Relaxed surfaces of Rh3BiTe2 (Cmcm)

Miller indices refer to the conventional cell with roughly a = 12.2 Å, b = 7.0 Å, c = 5.7 Å. A slab's termination, or an adsorbate's site, needn't be the most stable one. Unless it was free, the lattice is the bulk crystal's, which may come from another functional.

A (021) slab (16 Bi, 48 Rh and 32 Te atoms), relaxed in r2SCAN+rVV10 with the first 42 atoms held:
96
Lattice="9.0054 0 0 1.619 17.9379 0 0 0 26.3676" pbc="T T F"
Te 6.234 3.009 11.425
Te 3.557 5.938 11.425
Te 7.043 11.978 11.425
Te 4.367 14.907 11.425
Bi 9.775 8.932 11.487
Bi 10.585 17.901 11.487
Rh 6.216 0.318 11.695
Rh 3.545 3.24 11.695
Rh 0.875 6.162 11.695
Rh 7.025 9.287 11.695
Rh 4.355 12.209 11.695
Rh 1.685 15.131 11.695
Bi 7.131 6.516 11.904
Bi 7.94 15.485 11.904
Te 3.533 0.541 11.965
Te 0.857 3.47 11.965
Te 4.343 9.51 11.965
Te 1.666 12.439 11.965
Rh 7.988 1.938 13.184
Rh 5.318 4.86 13.184
Rh 2.648 7.782 13.184
Rh 8.798 10.907 13.184
Rh 6.127 13.829 13.184
Rh 3.457 16.751 13.184
Te 6.293 0.209 14.402
Te 0.774 6.249 14.402
Te 7.103 9.178 14.402
Te 1.583 15.218 14.402
Bi 3.505 3.203 14.464
Bi 4.315 12.172 14.464
Rh 3.611 0.433 14.672
Rh 0.755 3.557 14.672
Rh 7.091 6.479 14.672
Rh 4.42 9.402 14.672
Rh 1.565 12.526 14.672
Rh 7.9 15.448 14.672
Bi 0.861 0.787 14.881
Te 7.078 3.781 14.942
Te 4.402 6.71 14.942
Bi 1.67 9.756 14.881
Te 7.888 12.75 14.942
Te 5.212 15.679 14.942
Te 0.982 6.294 7.647
Bi 5.968 5.544 8.219
Bi 6.529 14.627 8.239
Te 10.191 15.184 8.239
Te 8.886 2.362 8.296
Te 9.716 11.229 8.311
Te 3.614 8.787 8.449
Te 4.292 17.764 8.483
Bi 3.681 3.226 8.813
Bi 4.467 12.242 8.811
Rh 6.373 2.831 8.914
Rh 3.292 6.223 8.914
Rh 1.06 8.669 8.851
Rh 7.226 11.77 8.895
Rh 1.701 17.637 8.895
Te 6.393 0.166 8.978
Te 7.083 9.175 8.957
Rh 3.78 15.273 9.014
Rh 1.32 4.306 9.216
Rh 8.044 6.851 9.243
Rh 2.044 13.108 9.437
Rh 8.529 13.87 9.96
Rh 5.298 7.667 10.23
Rh 6.081 16.573 10.153
Rh 1.769 1.657 10.27
Rh 2.624 10.535 10.288
Rh 8.001 4.479 10.404
Rh 3.445 14.209 15.964
Rh 8.821 8.153 16.08
Rh 6.148 11.021 16.137
Rh 9.676 17.031 16.097
Rh 5.364 2.115 16.215
Rh 2.916 4.818 16.407
Rh 9.401 5.58 16.93
Rh 3.401 11.837 17.124
Rh 10.126 14.383 17.152
Te 3.433 0.584 17.389
Rh 7.665 3.415 17.353
Te 4.362 9.514 17.411
Rh 0.739 1.051 17.473
Rh 4.22 6.918 17.473
Rh 1.38 10.019 17.517
Rh 8.154 12.465 17.454
Rh 5.073 15.857 17.454
Bi 6.979 6.446 17.556
Bi 7.764 15.462 17.555
Te 7.153 0.924 17.885
Te 7.832 9.901 17.919
Te 1.254 3.504 18.128
Bi 4.917 4.061 18.129
Te 1.729 7.459 18.057
Bi 5.478 13.144 18.148
Te 2.56 16.327 18.071
Te 1.458 12.394 18.721

A (021) slab (8 Bi, 24 Rh and 16 Te atoms), relaxed in r2SCAN+rVV10 with the first 24 atoms held:
48
Lattice="9.0054 0 0 -0.8095 8.969 0 0 0 25.149" pbc="T T F"
Te 0.047 5.499 10.207
Te 2.724 8.428 10.207
Bi 6.321 2.453 10.268
Rh 0.066 2.807 10.477
Rh 2.736 5.729 10.477
Rh 5.406 8.651 10.477
Bi 8.966 0.036 10.685
Te 2.748 3.031 10.747
Te 5.424 5.96 10.747
Rh 4.443 1.302 11.965
Rh 7.298 4.427 11.965
Rh 0.963 7.349 11.965
Te -0.012 2.698 13.184
Bi 2.776 5.693 13.245
Te 5.507 8.739 13.184
Rh 0 0 13.454
Rh 2.67 2.922 13.454
Rh 5.526 6.047 13.454
Te 2.689 0.23 13.724
Bi 5.42 3.276 13.662
Te 8.208 6.271 13.724
Rh 7.233 1.62 14.942
Rh 0.898 4.542 14.942
Rh 3.753 7.667 14.942
Te 3.777 2.165 7.237
Te 6.379 5.013 7.237
Bi 0.197 8.05 7.187
Bi 2.687 5.774 7.613
Rh 6.421 2.362 7.695
Te 0.046 2.657 7.692
Te 5.554 8.684 7.692
Rh 0.004 5.265 7.751
Rh 2.952 8.492 7.751
Rh 1.852 1.141 8.966
Rh 4.5 4.117 8.979
Rh 7.226 7.022 8.966
Te 2.781 3.032 16.144
Te 5.426 5.927 16.144
Rh 2.768 0.374 16.255
Rh 5.434 3.264 16.317
Rh 8.072 6.178 16.255
Bi -0.768 8.931 16.319
Te 5.329 0.676 16.763
Te 8.001 3.601 16.763
Bi 1.754 6.626 16.803
Rh 0.887 2.149 17.476
Rh 3.595 4.944 17.541
Rh 6.136 7.892 17.476

A (311) slab (16 Bi, 48 Rh and 32 Te atoms), relaxed in r2SCAN+rVV10 with the first 42 atoms held:
96
Lattice="9.0054 0 0 -1.642 17.9243 0 0 0 26.3766" pbc="T T F"
Te 7.221 1.576 11.431
Bi 3.727 7.612 11.431
Te 6.4 10.538 11.431
Bi 2.906 16.574 11.431
Te 0.999 4.568 11.492
Te 0.178 13.53 11.492
Rh 0.898 1.863 11.631
Rh 0.077 10.826 11.631
Rh 3.687 4.856 11.699
Rh 2.866 13.819 11.699
Rh 6.477 7.85 11.766
Rh 5.656 16.812 11.766
Te 6.376 5.145 11.906
Te 5.555 14.107 11.906
Bi 3.648 2.101 11.967
Te 0.154 8.137 11.966
Bi 2.827 11.063 11.967
Te -0.667 17.099 11.966
Rh 8.13 3.482 13.121
Rh 7.309 12.444 13.121
Rh 1.915 6.475 13.188
Rh 1.094 15.437 13.188
Rh 5.526 0.506 13.256
Rh 4.705 9.468 13.256
Bi 1.003 1.888 14.41
Te 3.675 4.813 14.41
Bi 0.182 10.85 14.41
Te 2.854 13.776 14.41
Te 6.459 7.806 14.471
Te 5.638 16.768 14.471
Rh 6.358 5.101 14.611
Rh 5.537 14.063 14.611
Rh 3.753 2.125 14.745
Rh 0.142 8.094 14.678
Rh 2.932 11.087 14.745
Rh -0.679 17.056 14.678
Te 6.435 2.413 14.946
Bi 0.102 5.338 14.946
Te 2.831 8.382 14.885
Te 5.614 11.375 14.946
Bi -0.719 14.301 14.946
Te 2.01 17.344 14.885
Te 0.791 2.008 8.002
Te 3.95 9.685 8.09
Te 4.769 1.224 8.344
Te 0.277 16.077 8.316
Bi 7.575 4.331 8.372
Te 4.003 4.743 8.368
Bi 6.605 13.201 8.381
Te 0.843 7.332 8.49
Bi 5.546 16.517 8.541
Rh 2.836 16.613 8.809
Rh 7.292 1.64 8.913
Rh 3.444 7.2 8.886
Bi 6.288 7.644 8.9
Rh 6.345 10.369 8.915
Te -0.033 10.84 8.875
Rh 2.432 11.48 8.937
Rh 1.35 4.878 8.993
Rh 0.341 13.477 9.001
Te 3.024 13.935 8.955
Rh 2.851 2.649 9.388
Rh -1.335 17.802 9.374
Rh 5.523 3.338 10.207
Rh 1.78 9.159 10.208
Rh 2.733 0.169 10.338
Rh 4.777 12.298 10.263
Rh 7.401 15.123 10.345
Rh 8.234 6.161 10.373
Rh 1.918 3.82 16.038
Rh 4.613 6.79 16.031
Rh 3.78 15.752 16.004
Rh 7.237 9.615 16.114
Rh 8.133 0.651 16.17
Rh 1.228 12.754 16.168
Rh 1.799 1.339 16.988
Rh 4.343 4.111 17.003
Te -0.016 7.977 17.421
Rh 2.667 8.436 17.376
Rh 0.576 10.433 17.44
Rh 1.658 17.034 17.384
Rh 6.364 2.349 17.464
Te 3.042 11.073 17.501
Rh 5.669 11.544 17.462
Bi 5.726 14.269 17.477
Rh -0.435 14.712 17.49
Rh 0.172 5.3 17.568
Bi 6.468 5.396 17.835
Te 2.165 14.581 17.887
Te -0.118 2.764 18.032
Bi 5.409 8.712 17.996
Te -0.995 17.169 18.008
Bi 4.439 17.582 18.005
Te 2.731 5.836 18.061
Te -0.941 12.227 18.286
Te 3.859 1.981 18.374

A (310) slab (6 Bi, 18 Rh and 12 Te atoms), relaxed in r2SCAN+rVV10:
36
Lattice="5.6504 0 0 0 12.1369 0 0 0 23.8563" pbc="T T F"
Bi 4.238 10.08 7.32
Te 4.238 2.031 7.422
Te 4.238 6.11 7.361
Rh 2.845 4.126 8.529
Rh 5.63 4.126 8.529
Rh 2.851 8.038 8.623
Rh 5.624 8.038 8.623
Rh 2.864 12.121 8.617
Rh 5.612 12.121 8.617
Te 1.413 10.109 9.439
Bi 1.413 2.069 9.573
Te 1.413 6.027 9.592
Te 4.238 0.036 10.811
Bi 4.238 3.995 10.806
Te 4.238 8.1 10.832
Rh 0.007 10.17 11.821
Rh 2.819 10.17 11.821
Rh 0 6.064 11.928
Rh 2.825 6.064 11.928
Rh 2.832 1.958 12.035
Rh 5.644 1.958 12.035
Te 1.413 4.028 13.025
Te 1.413 12.092 13.045
Bi 1.413 8.133 13.05
Te 4.238 6.101 14.264
Bi 4.238 10.059 14.283
Te 4.238 2.02 14.417
Rh 0.039 0.008 15.239
Rh 2.786 0.008 15.239
Rh 0.026 4.09 15.233
Rh 2.799 4.09 15.233
Rh 0.02 8.003 15.327
Rh 2.805 8.003 15.327
Te 1.413 10.098 16.435
Bi 1.413 2.048 16.536
Te 1.413 6.019 16.495
